Relaxed crystal structures

La2Pd2Pb (P4/mbm), relaxed in PBE:
{"group": "P4/mbm", "cell": {"a": 8.078, "c": 3.936}, "sites": [["La", "4g", 0.1781, 0.6781, 0], ["Pd", "4h", 0.376, 0.876, 0.5], ["Pb", "2b", 0, 0, 0.5]]}

La2Pt2Pb (P4/mbm), relaxed in PBE:
{"group": "P4/mbm", "cell": {"a": 8.116, "c": 3.89}, "sites": [["La", "4g", 0.1742, 0.6742, 0], ["Pt", "4h", 0.3737, 0.8737, 0.5], ["Pb", "2b", 0, 0, 0.5]]}

La2Au2In (P4/mbm), relaxed in PBE:
{"group": "P4/mbm", "cell": {"a": 8.218, "c": 4.015}, "sites": [["La", "4g", 0.1743, 0.6743, 0], ["Au", "4h", 0.3735, 0.8735, 0.5], ["In", "2b", 0, 0, 0.5]]}

La2Au2Pb (P4/mbm), relaxed in PBE:
{"group": "P4/mbm", "cell": {"a": 8.342, "c": 3.98}, "sites": [["La", "4g", 0.1735, 0.6735, 0], ["Au", "4h", 0.3766, 0.8766, 0.5], ["Pb", "2b", 0, 0, 0.5]]}

La2Au2Bi (P4/mbm), relaxed in PBE:
{"group": "P4/mbm", "cell": {"a": 8.146, "c": 4.214}, "sites": [["La", "4g", 0.1741, 0.6741, 0], ["Au", "4h", 0.3766, 0.8766, 0.5], ["Bi", "2b", 0, 0, 0.5]]}

SrLa2Pt2 (P4/mbm), relaxed in PBE:
{"group": "P4/mbm", "cell": {"a": 8.26, "c": 4.104}, "sites": [["La", "4g", 0.1551, 0.6551, 0], ["Pt", "4h", 0.3636, 0.8636, 0.5], ["Sr", "2b", 0, 0, 0.5]]}

Sr2Au2Bi (P4/mbm), relaxed in PBE:
{"group": "P4/mbm", "cell": {"a": 8.464, "c": 4.086}, "sites": [["Sr", "4g", 0.1779, 0.6779, 0], ["Au", "4h", 0.3821, 0.8821, 0.5], ["Bi", "2b", 0, 0, 0.5]]}

La2Au2Sn (P4/mbm), relaxed in PBE:
{"group": "P4/mbm", "cell": {"a": 8.179, "c": 4.043}, "sites": [["La", "4g", 0.1753, 0.6753, 0], ["Au", "4h", 0.3753, 0.8753, 0.5], ["Sn", "2b", 0, 0, 0.5]]}
